Relaxed surfaces of InSnF7 (P21)

Miller indices refer to the conventional cell with roughly a = 5.8 Å, b = 5.4 Å, c = 7.9 Å, beta = 102.5°. A slab's termination, or an adsorbate's site, needn't be the most stable one. Unless it was free, the lattice is the bulk crystal's, which may come from another functional.

A (001) slab (28 F, 4 In and 4 Sn atoms), relaxed in r2SCAN+rVV10:
36
Lattice="5.4261 0 0 0 5.6302 0 0 0 30.1132" pbc="T T F"
F 1.25 2.396 7.039
F 2.752 0.746 8.774
F 5.337 0.883 8.925
Sn 1.393 2.233 8.906
F 2.938 3.541 8.913
F 0.186 3.827 9.195
In 4.02 5.067 9.863
F 1.566 2.1 10.857
F 2.264 5.187 11.064
F 4.997 0.366 11.427
F 4.2 3.437 11.378
In 1.295 0.473 12.628
F 3.07 1.58 13.058
F 0.35 2.26 13.208
Sn 4.077 3.269 13.327
F 2.471 4.386 13.497
F 5.242 4.837 13.635
F 1.41 0.727 14.878
F 4.123 2.872 15.235
F 2.529 4.392 16.478
F 5.184 4.843 16.616
Sn 1.364 0.33 16.786
F 3.064 1.338 16.905
F 0.357 2.018 17.055
In 4.008 3.126 17.485
F 1.487 0.162 18.735
F 2.284 3.233 18.686
F 4.977 4.042 19.049
F 4.279 1.498 19.256
In 1.307 4.162 20.251
F 2.899 5.401 20.918
F 0.225 0.057 21.2
Sn 4.106 1.366 21.207
F 2.624 2.715 21.188
F 0.039 2.853 21.34
F 3.963 1.202 23.074
